Relaxed surfaces of NiO (Fm-3m)

Miller indices refer to the conventional cell with roughly a = 4.2 Å. A slab's termination, or an adsorbate's site, needn't be the most stable one. Unless it was free, the lattice is the bulk crystal's, which may come from another functional.

A (110) slab with H2O added as an adsorbate (2 H, 20 Ni and 21 O atoms), relaxed in r2SCAN+U with the first 16 atoms held:
43
Lattice="3.4035 4.8322 0 -6.8285 4.8322 0 0 0 19.8998" pbc="T T F"
Ni 1.694 2.42 5.833
O -0.008 3.626 5.809
Ni -1.722 4.837 5.833
Ni 3.397 4.833 5.831
O -3.424 6.041 5.81
O 1.692 6.041 5.809
Ni -0.014 7.248 5.833
O -1.725 8.457 5.81
O 0.845 1.209 7.194
Ni -0.861 2.418 7.174
O -2.567 3.625 7.193
O 2.548 3.624 7.194
Ni -4.276 4.834 7.173
Ni 0.84 4.834 7.174
O -0.865 6.041 7.193
Ni -2.574 7.25 7.174
Ni 1.698 2.418 8.725
O 0.001 3.627 8.701
Ni -1.713 4.839 8.689
Ni 3.391 4.826 8.723
O -3.427 6.046 8.689
Ni -0.017 7.25 8.692
O -1.734 8.458 8.699
O 1.692 6.032 8.752
O -2.566 3.63 10.147
O 0.821 1.21 10.168
Ni -0.859 2.446 10.209
Ni 0.835 4.809 10.241
Ni -4.265 4.854 10.19
O -0.835 6.037 10.167
Ni -2.587 7.227 10.205
O 2.53 3.619 10.301
Ni -3.529 2.514 11.539
Ni -1.726 4.843 11.546
O -0.085 3.681 11.58
Ni -6.645 4.749 11.621
O -3.356 5.991 11.572
O -1.672 8.411 11.553
O -1.884 1.416 11.723
Ni 1.62 2.343 11.689
H -1.365 1.544 12.534
O 0.712 1.172 12.995
H -5.466 5.562 13.551

A (110) slab with H2O added as an adsorbate (2 H, 20 Ni and 21 O atoms, net moment 2 μB), relaxed in r2SCAN+U with the first 16 atoms held:
43
Lattice="3.4035 4.8322 0 -6.8285 4.8322 0 0 0 19.8998" pbc="T T F"
Ni 1.694 2.42 5.833
O -0.008 3.626 5.809
Ni -1.722 4.837 5.833
Ni 3.397 4.833 5.831
O -3.424 6.041 5.81
O 1.692 6.041 5.809
Ni -0.014 7.248 5.833
O -1.725 8.457 5.81
O 0.845 1.209 7.194
Ni -0.861 2.418 7.174
O -2.567 3.625 7.193
O 2.548 3.624 7.194
Ni -4.276 4.834 7.173
Ni 0.84 4.834 7.174
O -0.865 6.041 7.193
Ni -2.574 7.25 7.174
Ni 1.707 2.432 8.695
O -0.01 3.644 8.702
Ni -1.72 4.83 8.692
O -3.412 6.033 8.686
Ni -0.019 7.241 8.694
O -1.737 8.449 8.705
Ni -0.002 0.008 8.75
O 1.688 6.026 8.761
O 0.872 1.292 10.075
Ni -0.843 2.43 10.209
O -2.591 3.604 10.171
Ni -4.307 4.859 10.189
O -0.842 6.027 10.184
Ni -2.603 7.205 10.2
Ni 0.837 4.792 10.255
O 2.552 3.63 10.351
Ni -1.73 4.814 11.549
Ni -0.16 7.336 11.535
O -0.088 3.658 11.593
O -3.358 5.958 11.575
O -1.749 8.433 11.55
O -1.881 1.387 11.722
Ni -5.215 7.109 11.683
Ni -3.351 9.419 11.704
H -1.41 1.497 12.56
O -6.068 5.777 12.923
H -5.331 5.33 13.358

A (110) slab with H2O added as an adsorbate (2 H, 20 Ni and 21 O atoms), relaxed in r2SCAN+U with the first 16 atoms held:
43
Lattice="3.4035 4.8322 0 -6.8285 4.8322 0 0 0 19.8998" pbc="T T F"
Ni 1.694 2.42 5.833
O -0.008 3.626 5.809
Ni -1.722 4.837 5.833
Ni 3.397 4.833 5.831
O -3.424 6.041 5.81
O 1.692 6.041 5.809
Ni -0.014 7.248 5.833
O -1.725 8.457 5.81
O 0.845 1.209 7.194
Ni -0.861 2.418 7.174
O -2.567 3.625 7.193
O 2.548 3.624 7.194
Ni -4.276 4.834 7.173
Ni 0.84 4.834 7.174
O -0.865 6.041 7.193
Ni -2.574 7.25 7.174
Ni 1.699 2.418 8.724
O 0.002 3.626 8.7
Ni -1.713 4.838 8.689
Ni 3.391 4.827 8.723
O -3.427 6.046 8.689
Ni -0.017 7.249 8.692
O -1.733 8.459 8.699
O 1.693 6.032 8.752
O -2.564 3.626 10.148
O 0.823 1.211 10.168
Ni -0.855 2.446 10.208
Ni 0.835 4.807 10.239
Ni -4.262 4.855 10.189
O -0.836 6.035 10.165
Ni -2.588 7.228 10.206
O 2.531 3.624 10.304
Ni -3.532 2.511 11.535
Ni -1.726 4.841 11.546
O -0.085 3.681 11.58
Ni -6.64 4.75 11.621
O -3.353 5.988 11.573
O -1.671 8.411 11.551
O -1.882 1.411 11.715
Ni 1.62 2.346 11.69
H -1.401 1.529 12.547
O 0.757 1.151 13.002
H -5.37 5.531 13.482

A (110) slab with NH3 added as an adsorbate (3 H, 1 N, 20 Ni and 20 O atoms), relaxed in r2SCAN+U with the first 16 atoms held:
44
Lattice="3.4035 4.8322 0 -6.8285 4.8322 0 0 0 19.8998" pbc="T T F"
Ni 1.694 2.42 5.833
O -0.008 3.626 5.809
Ni -1.722 4.837 5.833
Ni 3.397 4.833 5.831
O -3.424 6.041 5.81
O 1.692 6.041 5.809
Ni -0.014 7.248 5.833
O -1.725 8.457 5.81
O 0.845 1.209 7.194
Ni -0.861 2.418 7.174
O -2.567 3.625 7.193
O 2.548 3.624 7.194
Ni -4.276 4.834 7.173
Ni 0.84 4.834 7.174
O -0.865 6.041 7.193
Ni -2.574 7.25 7.174
Ni -0.003 0.003 8.692
O -1.72 1.217 8.715
Ni 1.696 2.421 8.695
O -0.008 3.628 8.704
Ni -1.719 4.827 8.71
O -3.426 6.04 8.698
Ni -0.016 7.245 8.698
O -1.714 8.45 8.703
O 0.843 1.2 10.181
Ni -0.845 2.427 10.237
O -2.562 3.625 10.199
O 2.562 3.643 10.177
Ni -4.275 4.84 10.219
Ni 0.849 4.84 10.244
O -0.893 6.006 10.232
Ni -2.585 7.244 10.222
Ni -0.005 0.007 11.548
Ni -5.103 7.242 11.547
Ni -0.07 7.274 11.511
O -1.7 1.238 11.644
O 0.105 3.573 11.598
O -3.468 6.072 11.592
O -1.738 8.466 11.597
Ni -1.754 4.807 11.651
H -1.739 2.743 13.104
N -2.025 3.702 13.362
H -2.908 3.713 13.861
H -1.298 4.045 13.982

A (110) slab with NH3 added as an adsorbate (3 H, 1 N, 20 Ni and 20 O atoms), relaxed in r2SCAN+U with the first 16 atoms held:
44
Lattice="3.4035 4.8322 0 -6.8285 4.8322 0 0 0 19.8998" pbc="T T F"
Ni 1.694 2.42 5.833
O -0.008 3.626 5.809
Ni -1.722 4.837 5.833
Ni 3.397 4.833 5.831
O -3.424 6.041 5.81
O 1.692 6.041 5.809
Ni -0.014 7.248 5.833
O -1.725 8.457 5.81
O 0.845 1.209 7.194
Ni -0.861 2.418 7.174
O -2.567 3.625 7.193
O 2.548 3.624 7.194
Ni -4.276 4.834 7.173
Ni 0.84 4.834 7.174
O -0.865 6.041 7.193
Ni -2.574 7.25 7.174
Ni -3.414 2.416 8.687
Ni 1.704 2.426 8.725
O -5.131 3.633 8.697
O 0.006 3.624 8.706
Ni -1.712 4.836 8.685
Ni 3.396 4.836 8.731
O -3.426 6.052 8.685
O -1.703 1.205 8.757
O -2.557 3.618 10.147
O -0.845 6.038 10.144
O 0.838 1.224 10.173
Ni -0.838 2.448 10.227
Ni 0.832 4.808 10.243
Ni -4.251 4.862 10.18
Ni -2.581 7.246 10.195
O 2.552 3.65 10.318
O -5.074 3.603 11.548
Ni -1.716 4.841 11.537
Ni -0.157 7.349 11.517
O -0.092 3.689 11.606
O -3.32 5.991 11.555
O -1.943 1.383 11.684
Ni -6.616 4.797 11.662
Ni -5.125 7.173 11.694
H -1.645 1.239 12.589
N -5.948 6.014 13.064
H -5.261 5.542 13.64
H 0.29 1.74 13.67

A (110) slab with NH3 added as an adsorbate (3 H, 1 N, 20 Ni and 20 O atoms, net moment 2 μB), relaxed in r2SCAN+U with the first 16 atoms held:
44
Lattice="3.4035 4.8322 0 -6.8285 4.8322 0 0 0 19.8998" pbc="T T F"
Ni 1.694 2.42 5.833
O -0.008 3.626 5.809
Ni -1.722 4.837 5.833
Ni 3.397 4.833 5.831
O -3.424 6.041 5.81
O 1.692 6.041 5.809
Ni -0.014 7.248 5.833
O -1.725 8.457 5.81
O 0.845 1.209 7.194
Ni -0.861 2.418 7.174
O -2.567 3.625 7.193
O 2.548 3.624 7.194
Ni -4.276 4.834 7.173
Ni 0.84 4.834 7.174
O -0.865 6.041 7.193
Ni -2.574 7.25 7.174
Ni 1.71 2.438 8.696
O -0.015 3.64 8.706
Ni -1.724 4.825 8.69
O -3.412 6.031 8.682
Ni -0.017 7.237 8.69
O -1.735 8.452 8.704
Ni -0.001 0.013 8.756
O 1.69 6.029 8.769
O 0.881 1.299 10.076
Ni -0.829 2.425 10.227
O -2.589 3.584 10.177
Ni -4.305 4.86 10.184
O -0.856 6.024 10.165
Ni -2.607 7.214 10.191
O 2.555 3.642 10.35
Ni 0.824 4.786 10.253
Ni -1.73 4.81 11.542
Ni -0.187 7.326 11.516
O -1.751 8.438 11.55
O -0.102 3.665 11.614
O -3.339 5.954 11.56
O 1.475 6.166 11.707
Ni -5.181 7.101 11.698
Ni -3.344 9.431 11.738
H 1.685 6 12.632
N -5.947 5.766 12.974
H -5.188 5.268 13.429
H 0.27 1.286 13.706

A (110) slab with NH3 added as an adsorbate (3 H, 1 N, 20 Ni and 20 O atoms), relaxed in r2SCAN+U with the first 16 atoms held:
44
Lattice="3.4035 4.8322 0 -6.8285 4.8322 0 0 0 19.8998" pbc="T T F"
Ni 1.694 2.42 5.833
O -0.008 3.626 5.809
Ni -1.722 4.837 5.833
Ni 3.397 4.833 5.831
O -3.424 6.041 5.81
O 1.692 6.041 5.809
Ni -0.014 7.248 5.833
O -1.725 8.457 5.81
O 0.845 1.209 7.194
Ni -0.861 2.418 7.174
O -2.567 3.625 7.193
O 2.548 3.624 7.194
Ni -4.276 4.834 7.173
Ni 0.84 4.834 7.174
O -0.865 6.041 7.193
Ni -2.574 7.25 7.174
Ni 1.699 2.422 8.727
O 0.001 3.62 8.706
Ni -1.716 4.833 8.685
Ni 3.392 4.832 8.731
O -3.429 6.049 8.685
Ni -0.014 7.245 8.687
O -1.732 8.463 8.697
O 1.696 6.033 8.756
O -2.562 3.613 10.147
O -0.852 6.032 10.144
O 0.829 1.217 10.175
Ni -0.845 2.443 10.226
Ni 0.824 4.801 10.242
Ni -4.259 4.857 10.181
Ni -2.59 7.238 10.195
O 2.541 3.639 10.315
Ni -1.726 4.838 11.538
Ni -0.163 7.343 11.514
O -1.676 8.426 11.545
O -0.1 3.683 11.605
O -3.333 5.986 11.558
Ni -6.628 4.777 11.656
O 1.454 6.21 11.679
Ni -5.15 7.165 11.703
H -1.657 1.228 12.583
N -5.97 5.985 13.064
H -5.28 5.506 13.631
H 0.238 1.659 13.684

A (110) slab (20 Ni and 20 O atoms), relaxed in r2SCAN+U with the first 16 atoms held:
40
Lattice="3.4035 4.8322 0 -6.8285 4.8322 0 0 0 19.8998" pbc="T T F"
Ni 1.694 2.42 5.833
O -0.008 3.626 5.809
Ni -1.722 4.837 5.833
Ni 3.397 4.833 5.831
O -3.424 6.041 5.81
O 1.692 6.041 5.809
Ni -0.014 7.248 5.833
O -1.725 8.457 5.81
O 0.845 1.209 7.194
Ni -0.861 2.418 7.174
O -2.567 3.625 7.193
O 2.548 3.624 7.194
Ni -4.276 4.834 7.173
Ni 0.84 4.834 7.174
O -0.865 6.041 7.193
Ni -2.574 7.25 7.174
Ni 1.696 2.417 8.7
O -0.01 3.626 8.7
Ni -1.718 4.834 8.7
Ni 3.398 4.834 8.7
O -3.425 6.042 8.699
O 1.691 6.042 8.699
Ni -0.017 7.251 8.7
O -1.723 8.458 8.7
O 0.845 1.21 10.205
Ni -0.862 2.417 10.227
O -2.569 3.626 10.206
O 2.547 3.626 10.207
Ni -4.276 4.834 10.226
Ni 0.84 4.834 10.226
O -0.868 6.043 10.206
Ni -2.575 7.25 10.226
Ni 1.695 2.419 11.567
O -0.012 3.626 11.59
Ni -1.718 4.834 11.567
Ni 3.403 4.831 11.567
O -3.427 6.043 11.589
O 1.69 6.042 11.59
Ni -0.013 7.248 11.567
O -1.724 8.458 11.589
